Relaxed structures from a DFT study of an In dangling bond (backed by two As and one O) near the interface of HfO2 on In-terminated InAs(001)

They can include metastable forms and reference structures, such as a clean host or a free molecule. Learned potentials proposed many of the starting structures, and made any amorphous part.

A reaction's end (As40H3Hf42In48O95, charge +1), relaxed in r2SCAN:
228
Lattice="12.2171 0 0 0 12.2171 0 -0.5656 0.4822 28.2393" pbc="T T T"
O 0.888 0.739 0.047
In 5.885 3.254 0.216
In 12.041 2.762 0.26
In 8.612 6.885 0.403
In 9.278 11.9 0.466
In 2.85 0.1 0.761
In 2.762 6.514 0.76
As 10.67 7.944 1.606
As 1.22 4.619 1.723
As 7.382 4.883 1.702
As 7.359 10.764 1.802
As 10.378 1.606 1.858
As 4.57 1.662 1.935
As 4.538 8.015 1.866
As 1.303 10.666 2.042
In 11.911 6.21 3.209
In 2.904 3.224 3.262
In 8.862 3.282 3.27
In 9.039 9.258 3.254
In 5.98 0.092 3.442
In 12.009 0.118 3.375
In 5.912 6.315 3.364
In 2.908 9.254 3.512
As 1.378 1.679 4.82
As 10.461 4.703 4.828
As 4.37 4.755 4.85
As 1.289 7.647 4.838
As 7.473 1.695 4.894
As 7.516 7.78 4.862
As 10.466 10.807 4.875
As 4.439 10.821 4.979
In 12.049 3.187 6.332
In 12.035 9.252 6.341
In 8.983 0.129 6.404
In 2.861 0.155 6.4
In 5.891 3.204 6.37
In 2.827 6.211 6.411
In 8.969 6.211 6.397
In 5.998 9.28 6.425
As 10.56 1.634 7.884
As 4.376 1.684 7.934
As 7.429 4.693 7.929
As 4.424 7.733 7.885
As 10.512 7.741 7.905
As 1.38 10.755 7.887
As 1.298 4.71 7.951
As 7.506 10.803 7.976
In 9.011 3.146 9.373
In 2.943 9.258 9.43
In -0.171 12.263 9.382
In 5.912 12.339 9.409
In 2.844 3.202 9.459
In 5.902 6.227 9.451
In 12.022 6.275 9.483
In 9.018 9.219 9.487
As 1.302 1.611 10.907
As 7.517 1.591 10.896
As 10.437 4.736 10.944
As 4.338 4.768 11.004
As 7.433 7.719 11.028
As 1.404 7.775 11.008
As 4.491 10.749 10.981
As 10.665 10.657 10.988
In 6.033 3.253 12.302
In 9.001 12.127 12.337
In 2.891 12.311 12.346
In 11.939 3.137 12.367
In 8.933 6.196 12.571
In 2.82 6.264 12.634
In 5.968 9.227 12.629
In 0.09 9.345 12.677
As 4.545 1.627 13.663
As 10.234 1.673 13.774
As 1.292 4.509 13.992
As 10.735 7.537 14.012
As 7.318 4.695 14.126
As 7.723 10.612 14.113
As 4.26 7.914 14.196
As 1.562 11.047 14.212
In 3.15 3.13 15.231
In 6.005 12.332 15.16
In -0.262 0.492 15.28
In 8.533 2.801 15.495
In 11.63 5.516 15.496
In 5.58 6.09 15.517
In 9.74 9.328 15.581
In 3.196 9.704 15.955
O 11.176 10.848 15.998
O 10.116 4.202 16.085
O 3.916 4.885 16.079
O 5.11 10.804 16.235
H 9.235 11.976 16.386
O 6.655 1.669 16.474
H 8.526 11.81 16.548
O 2.665 1.708 16.599
O -0.189 2.016 16.815
O 9.327 1.918 17.248
O 1.508 9.252 17.326
O 10.663 8.47 17.423
O 8.381 6.568 17.629
O 11.779 5.447 17.676
O 5.582 6.349 17.664
Hf 10.693 3.322 17.829
O 4.084 9.058 17.82
Hf -0.263 10.227 17.767
Hf 1.427 1.76 18.039
Hf 3.848 5.281 18.092
Hf 5.625 10.378 18.188
Hf 5.815 1.822 18.302
O 4.654 3.352 18.31
O 0.758 11.971 18.265
Hf 10.183 6.768 18.465
O 7.48 11.457 18.547
O 4.861 12.304 18.513
O 2.241 3.927 18.563
O 10.082 10.936 18.58
O 2.282 6.555 18.701
Hf 9.035 0.57 18.788
O 6.979 8.946 18.806
Hf 7.043 6.854 18.994
O 9.726 4.676 19.142
Hf 2.537 8.689 19.097
O 0.076 3.156 19.209
O 7.516 2.053 19.322
Hf 0.735 5.221 19.452
O 2.543 1.276 19.689
O 10.01 2.179 19.653
O 0.424 9.662 19.676
Hf 8.612 10.026 19.723
O 9 7.819 19.843
O 2.874 10.603 19.77
O 11.723 6.95 19.915
O 4.326 5.106 20.069
O 7.21 5.115 20.064
O 4.335 7.928 20.19
O 5.326 10.448 20.249
Hf 3.407 3.229 20.277
Hf 8.446 3.549 20.327
O 4.99 1.91 20.449
Hf 1.219 11.556 20.423
Hf 4.224 12.132 20.482
O 11.723 0.357 20.557
O 9 11.912 20.708
O 2.101 4.962 20.996
Hf 11.52 2.426 21.103
O 1.808 7.888 21.097
O 10.199 9.583 21.229
Hf -0.089 8.467 21.273
O -0.319 4.598 21.384
Hf 3.435 6.539 21.417
O 6.857 7.356 21.432
Hf 5.574 8.932 21.544
O 7.647 9.812 21.682
O 1.243 2.573 21.792
O 2.638 12.2 21.848
O 5.791 12.369 21.904
O 6.945 3.328 22.023
O 9.703 3.282 21.989
O 8.849 5.896 22.033
Hf 8.853 8.002 22.001
Hf 10.554 11.562 22.076
O 0.386 10.493 22.16
O 3.72 2.979 22.308
Hf 6.88 5.342 22.328
O 4.984 5.691 22.512
Hf 5.487 1.993 22.601
O 10.833 7.479 22.629
O 11.188 1.211 22.703
Hf 10.532 5.141 22.809
O 4.162 8.118 22.786
Hf 1.385 4.515 22.895
Hf 2.299 1.499 23.238
Hf 7.137 11.447 23.178
O 2.713 5.913 23.322
O 5.573 10.136 23.262
O 9.014 12.314 23.371
O 0.057 5.691 23.836
Hf 9.829 1.98 23.982
O 8.582 8.098 23.96
O 10.82 10.671 24.033
O 4.066 1.088 24.089
O 6.675 1.088 24.093
O 11.092 3.55 24.113
O 0.998 0.452 24.348
O 1.844 3.198 24.321
O 6.834 5.372 24.338
Hf 4.512 6.173 24.441
Hf 0.701 10.621 24.376
Hf 4.238 9.288 24.579
O 9.804 5.77 24.672
O 0.364 8.611 24.689
O 2.723 10.614 24.735
Hf 10.575 7.851 24.801
O 8.371 3.052 24.875
O 7.761 10.576 24.967
O 5.747 7.844 25.056
O 3.179 7.673 25.273
O 4.118 4.558 25.418
O 10.623 0.981 25.526
Hf 11.561 4.835 25.719
Hf 7.46 8.619 25.72
Hf 9.616 11.233 25.678
Hf 8.236 4.899 25.884
Hf 6.999 1.849 25.953
O 9.701 9.157 26.038
Hf 3.905 12.283 26.004
Hf 1.331 7.392 26.101
O 5.046 10.464 26.061
O 1.351 5.359 26.185
Hf 0.332 1.027 26.299
Hf 2.523 3.692 26.296
O 11.507 6.847 26.253
O 0.177 11.128 26.315
O 2.414 1.471 26.475
O 0.241 3.143 26.574
O 8.083 6.789 26.596
O 8.214 0.515 26.656
O 5.271 1.295 26.695
O 6.895 3.667 26.961
O 10.005 4.367 26.957
H 2.884 6.723 27.401
O 1.01 8.463 27.746
O 6.921 8.919 27.661
O 10.072 11.188 27.687
O 3.49 11.508 27.853
O 3.364 4.08 27.992
In -0.418 10.015 28.179
In 5.168 10.118 28.221

A reaction's end (As40H3Hf42In48O95, charge +1), relaxed in r2SCAN:
228
Lattice="12.2171 0 0 0 12.2171 0 -0.5656 0.4822 28.2393" pbc="T T T"
O 0.896 0.736 0.043
In 5.896 3.262 0.222
In 12.061 2.758 0.26
In 8.623 6.884 0.412
In 9.293 11.91 0.462
In 2.861 0.101 0.764
In 2.764 6.528 0.766
As 10.671 7.964 1.609
As 1.216 4.635 1.718
As 7.378 4.901 1.707
As 7.36 10.793 1.791
As 10.377 1.625 1.851
As 4.567 1.68 1.934
As 4.534 8.034 1.868
As 1.301 10.684 2.047
In 11.912 6.232 3.209
In 9.035 9.292 3.247
In 2.901 3.249 3.258
In 8.863 3.304 3.271
In 5.983 0.117 3.441
In 12.003 0.141 3.375
In 5.909 6.341 3.367
In 2.906 9.277 3.519
As 1.363 1.716 4.809
As 10.45 4.74 4.824
As 4.354 4.791 4.844
As 1.277 7.679 4.839
As 7.5 7.831 4.85
As 7.461 1.732 4.892
As 10.449 10.845 4.873
As 4.431 10.859 4.973
In 12.041 3.228 6.329
In 12.02 9.292 6.335
In 2.848 0.199 6.385
In 8.97 0.173 6.407
In 5.879 3.25 6.365
In 2.816 6.248 6.415
In 8.962 6.274 6.377
In 5.982 9.322 6.428
As 4.346 1.741 7.917
As 10.54 1.692 7.88
As 7.399 4.785 7.897
As 4.394 7.79 7.887
As 10.499 7.788 7.902
As 1.359 10.809 7.866
As 1.277 4.757 7.952
As 7.483 10.852 7.977
In 8.998 3.263 9.325
In 5.869 0.173 9.391
In 2.897 9.311 9.426
In -0.181 12.319 9.37
In 2.825 3.255 9.463
In 5.881 6.298 9.455
In 12.006 6.326 9.49
In 9.005 9.272 9.483
As 7.453 1.742 10.795
As 1.268 1.677 10.908
As 4.301 4.848 11.001
As 10.412 4.804 10.953
As 1.36 7.843 11.024
As 7.416 7.785 11.031
As 10.651 10.719 10.968
As 4.428 10.817 10.964
In 8.973 12.31 12.15
In 5.997 3.34 12.3
In 11.924 3.213 12.382
In 2.828 12.361 12.357
In 2.79 6.34 12.644
In 8.928 6.283 12.591
In 5.948 9.339 12.593
In 0.013 9.373 12.716
As 4.475 1.72 13.635
As 10.223 1.711 13.741
As 7.693 10.877 13.895
As 1.224 4.618 14.027
As 7.331 4.72 14.132
As 10.624 7.663 14.114
As 4.295 7.957 14.187
As 1.502 11.082 14.224
In 5.975 12.436 15.089
In 3.061 3.176 15.224
In 11.827 0.451 15.309
In 8.52 2.769 15.488
In 11.519 5.579 15.538
In 5.575 6.093 15.512
In 9.432 9.538 15.481
In 3.181 9.722 15.908
O 11.054 10.819 16.04
O 10.07 4.169 16.137
O 3.897 4.907 16.076
O 5.103 10.881 16.172
O 6.664 1.725 16.459
O 2.703 1.719 16.602
H 8.251 9.117 16.694
O -0.168 2.003 16.801
O 9.394 1.741 17.183
O 1.554 9.245 17.305
O 10.882 8.344 17.599
O 11.76 5.387 17.714
O 5.587 6.313 17.679
O 8.375 6.479 17.744
H 7.565 8.811 17.734
Hf -0.287 10.094 17.73
Hf 10.699 3.252 17.835
O 4.118 9.092 17.786
Hf 1.443 1.697 18.025
Hf 3.827 5.273 18.084
Hf 5.606 10.457 18.091
Hf 5.827 1.84 18.289
O 4.665 3.358 18.32
O 0.794 11.936 18.276
Hf 10.208 6.739 18.538
O 7.524 11.407 18.489
O 4.867 12.319 18.494
O 2.252 3.915 18.573
O 7.013 8.881 18.585
O 10.116 10.907 18.616
O 2.278 6.549 18.702
Hf 9.057 0.529 18.768
Hf 7.004 6.703 19.07
Hf 2.572 8.677 19.072
O 0.093 3.101 19.206
O 9.737 4.589 19.191
O 7.543 2.013 19.294
Hf 0.738 5.172 19.461
O 2.58 1.256 19.679
O 10.03 2.114 19.65
O 0.47 9.628 19.668
Hf 8.677 10.034 19.761
O 2.934 10.57 19.785
O 8.968 7.851 19.856
O 11.724 6.879 20.001
O 7.195 5.002 20.094
O 4.342 5.107 20.063
O 4.375 7.91 20.168
O 5.42 10.406 20.182
Hf 3.428 3.207 20.269
O 5.018 1.887 20.444
Hf 8.476 3.473 20.351
Hf 1.243 11.526 20.375
Hf 4.263 12.096 20.48
O 11.749 12.538 20.58
O 9.009 11.874 20.731
O 2.121 4.941 20.996
Hf 11.548 2.386 21.106
O 1.846 7.877 21.092
O 10.228 9.567 21.236
Hf -0.046 8.45 21.283
O -0.298 4.541 21.392
Hf 3.455 6.521 21.409
O 6.855 7.324 21.381
Hf 5.583 8.917 21.547
O 7.66 9.772 21.69
O 1.271 2.541 21.781
O 2.674 12.177 21.829
O 5.813 12.335 21.898
O 9.724 3.24 22.001
O 8.859 5.873 22.023
Hf 8.871 7.978 22.005
O 6.965 3.285 22.069
Hf 10.591 11.54 22.095
O 0.409 10.467 22.166
O 3.738 2.961 22.301
Hf 6.901 5.296 22.36
O 5.013 5.679 22.513
Hf 5.493 1.958 22.605
O 10.842 7.47 22.642
O 11.214 1.191 22.72
Hf 10.553 5.12 22.805
O 4.174 8.104 22.777
Hf 1.411 4.487 22.891
Hf 2.314 1.465 23.225
Hf 7.16 11.427 23.188
O 2.736 5.892 23.313
O 5.581 10.124 23.257
O 9.035 12.294 23.381
O 0.078 5.668 23.82
Hf 9.842 1.964 23.987
O 8.582 8.075 23.961
O 10.838 10.652 24.041
O 4.081 1.065 24.082
O 6.688 1.059 24.096
O 11.103 3.536 24.117
O 1.019 0.43 24.347
O 1.864 3.168 24.312
O 6.851 5.353 24.355
Hf 4.521 6.155 24.441
Hf 0.72 10.6 24.381
Hf 4.254 9.271 24.581
O 9.821 5.752 24.668
O 0.377 8.592 24.687
O 2.738 10.595 24.737
Hf 10.583 7.836 24.804
O 8.385 3.038 24.88
O 7.772 10.556 24.97
O 5.761 7.827 25.052
O 3.192 7.656 25.267
O 4.137 4.534 25.407
O 10.639 0.967 25.53
Hf 11.583 4.822 25.714
Hf 7.471 8.6 25.728
Hf 9.628 11.221 25.683
Hf 8.261 4.881 25.902
Hf 7.008 1.837 25.953
O 9.708 9.143 26.037
Hf 3.914 12.265 26.008
Hf 1.345 7.381 26.104
O 5.056 10.447 26.064
O 1.373 5.348 26.167
O 11.523 6.83 26.25
Hf 0.348 1.014 26.299
Hf 2.538 3.674 26.29
O 0.192 11.117 26.318
O 2.428 1.459 26.475
O 8.227 0.504 26.647
O 0.262 3.134 26.57
O 8.102 6.775 26.603
O 5.281 1.278 26.689
O 6.914 3.652 26.971
O 10.027 4.355 26.956
H 2.887 6.717 27.408
O 1.016 8.462 27.742
O 6.926 8.909 27.663
O 10.08 11.184 27.687
O 3.497 11.503 27.855
O 3.377 4.079 27.979
In -0.406 10.016 28.19
In 5.178 10.114 28.228

A reaction's end (As40H3Hf42In48O95, charge +1), relaxed in r2SCAN:
228
Lattice="12.2171 0 0 0 12.2171 0 -0.5656 0.4822 28.2393" pbc="T T T"
O 0.891 0.743 0.049
In 5.886 3.261 0.219
In 12.047 2.766 0.262
In 8.614 6.89 0.406
In 9.283 11.905 0.463
In 2.853 0.104 0.765
In 2.763 6.523 0.761
As 10.67 7.954 1.609
As 1.221 4.628 1.726
As 7.381 4.892 1.705
As 7.361 10.777 1.801
As 10.378 1.615 1.857
As 4.57 1.671 1.938
As 4.538 8.025 1.867
As 1.302 10.674 2.045
In 11.913 6.222 3.213
In 2.906 3.236 3.266
In 8.864 3.293 3.273
In 9.041 9.273 3.257
In 5.985 0.106 3.446
In 12.01 0.13 3.377
In 5.913 6.328 3.366
In 2.91 9.266 3.516
As 1.377 1.693 4.821
As 10.46 4.717 4.831
As 1.29 7.662 4.843
As 7.474 1.712 4.899
As 4.37 4.77 4.854
As 7.514 7.798 4.861
As 10.467 10.823 4.88
As 4.441 10.835 4.981
In 12.051 3.203 6.335
In 12.04 9.272 6.346
In 8.985 0.147 6.41
In 2.863 0.172 6.401
In 5.895 3.226 6.377
In 2.829 6.228 6.418
In 8.968 6.233 6.397
In 5.999 9.296 6.43
As 4.377 1.703 7.933
As 10.561 1.653 7.889
As 7.424 4.728 7.935
As 4.424 7.753 7.895
As 10.509 7.765 7.904
As 1.389 10.773 7.893
As 1.296 4.729 7.956
As 7.505 10.821 7.981
In 9.012 3.18 9.368
In 2.951 9.28 9.448
In -0.165 12.281 9.384
In 5.906 12.356 9.412
In 2.849 3.223 9.46
In 5.903 6.26 9.473
In 12.019 6.301 9.481
In 9.019 9.241 9.494
As 1.311 1.629 10.907
As 7.507 1.631 10.877
As 10.432 4.77 10.944
As 4.334 4.79 11.012
As 1.394 7.8 11.012
As 10.671 10.676 10.99
As 4.503 10.769 11.003
As 7.434 7.758 11.054
In 11.954 3.175 12.348
In 6.032 3.278 12.312
In 9.016 12.19 12.296
In 2.887 12.325 12.359
In 8.926 6.219 12.587
In 2.812 6.293 12.634
In 5.998 9.281 12.68
In 0.082 9.357 12.697
As 4.546 1.642 13.67
As 10.24 1.723 13.746
As 1.279 4.536 14.001
As 10.713 7.558 14.048
As 7.326 4.694 14.141
As 7.787 10.73 14.13
As 4.256 7.933 14.192
As 1.544 11.077 14.227
In 3.13 3.136 15.227
In 6.017 12.366 15.18
In 11.907 0.524 15.285
In 8.52 2.753 15.505
In 11.585 5.494 15.506
In 5.56 6.084 15.499
In 9.738 9.403 15.581
H 7.2 8.269 15.754
In 3.194 9.724 15.949
O 11.166 10.894 16.026
O 10.069 4.171 16.125
O 3.895 4.891 16.08
H 7.552 7.789 16.221
O 5.128 10.81 16.222
O 6.672 1.727 16.471
O 2.716 1.712 16.62
O -0.14 2.066 16.788
O 9.411 1.742 17.189
O 1.504 9.261 17.325
O 10.642 8.479 17.43
O 11.767 5.435 17.678
O 5.579 6.353 17.66
O 8.369 6.536 17.663
Hf 10.686 3.266 17.834
O 4.083 9.075 17.813
Hf -0.26 10.237 17.773
Hf 1.45 1.764 18.036
Hf 3.839 5.303 18.084
Hf 5.641 10.384 18.175
Hf 5.815 1.844 18.3
O 4.658 3.376 18.32
O 0.76 11.984 18.273
Hf 10.182 6.765 18.463
O 7.511 11.433 18.481
O 4.882 12.312 18.503
O 2.241 3.932 18.561
O 10.084 10.93 18.589
O 2.271 6.563 18.697
Hf 9.044 0.542 18.798
O 6.967 8.934 18.831
Hf 7.021 6.837 19.022
O 9.725 4.653 19.141
Hf 2.539 8.697 19.091
O 0.074 3.142 19.208
O 7.531 2.061 19.289
Hf 0.728 5.211 19.448
O 10.006 2.17 19.644
O 2.56 1.294 19.691
O 0.425 9.665 19.679
Hf 8.612 10.002 19.721
O 8.997 7.81 19.849
O 2.873 10.615 19.765
O 11.718 6.946 19.913
O 4.327 5.131 20.063
O 7.199 5.098 20.074
O 4.33 7.936 20.183
O 5.333 10.458 20.238
Hf 3.428 3.244 20.264
Hf 8.449 3.546 20.328
O 5.009 1.918 20.439
Hf 1.216 11.555 20.433
Hf 4.226 12.141 20.471
O 11.711 12.563 20.558
O 8.978 11.886 20.725
O 2.103 4.957 20.992
Hf 11.517 2.417 21.105
O 1.807 7.891 21.096
O 10.199 9.573 21.227
Hf -0.091 8.461 21.27
O -0.321 4.596 21.378
Hf 3.432 6.544 21.417
O 6.849 7.344 21.426
Hf 5.575 8.934 21.532
O 7.644 9.795 21.681
O 1.225 2.566 21.807
O 2.64 12.202 21.845
O 5.789 12.37 21.901
O 6.946 3.32 22.033
O 9.705 3.274 21.987
O 8.845 5.886 22.033
Hf 8.85 7.991 22.004
Hf 10.547 11.551 22.081
O 0.384 10.492 22.163
O 3.717 2.97 22.296
Hf 6.876 5.332 22.337
O 4.98 5.681 22.513
Hf 5.486 1.989 22.603
O 10.831 7.473 22.629
O 11.178 1.202 22.703
Hf 10.531 5.135 22.808
O 4.169 8.115 22.779
Hf 1.385 4.512 22.89
Hf 2.299 1.498 23.239
Hf 7.137 11.444 23.173
O 2.709 5.915 23.319
O 5.57 10.137 23.252
O 9.014 12.305 23.387
O 0.057 5.686 23.833
Hf 9.829 1.976 23.988
O 8.579 8.092 23.961
O 10.819 10.662 24.035
O 4.067 1.091 24.09
O 6.675 1.082 24.092
O 11.092 3.546 24.114
O 0.995 0.452 24.346
O 1.851 3.201 24.319
O 6.832 5.372 24.344
Hf 4.508 6.173 24.44
Hf 0.702 10.62 24.379
Hf 4.239 9.288 24.574
O 9.805 5.767 24.672
O 0.363 8.61 24.688
O 2.723 10.615 24.729
Hf 10.574 7.851 24.801
O 8.37 3.051 24.875
O 7.754 10.57 24.963
O 5.745 7.844 25.055
O 3.176 7.676 25.267
O 4.117 4.559 25.417
O 10.624 0.977 25.529
Hf 11.562 4.835 25.718
Hf 7.458 8.615 25.721
Hf 9.608 11.23 25.673
Hf 8.238 4.897 25.888
Hf 6.997 1.848 25.951
O 9.696 9.156 26.037
Hf 3.904 12.282 26.005
Hf 1.331 7.393 26.101
O 5.043 10.463 26.059
O 1.352 5.361 26.185
Hf 0.333 1.026 26.302
Hf 2.523 3.692 26.296
O 11.507 6.847 26.252
O 0.187 11.128 26.318
O 2.414 1.472 26.473
O 0.243 3.143 26.573
O 8.082 6.787 26.599
O 8.212 0.513 26.652
O 5.27 1.293 26.694
O 6.896 3.664 26.964
O 10.007 4.367 26.957
H 2.885 6.728 27.401
O 1.009 8.466 27.745
O 6.92 8.922 27.661
O 10.074 11.191 27.681
O 3.491 11.512 27.855
O 3.366 4.082 27.99
In -0.417 10.021 28.182
In 5.17 10.122 28.222
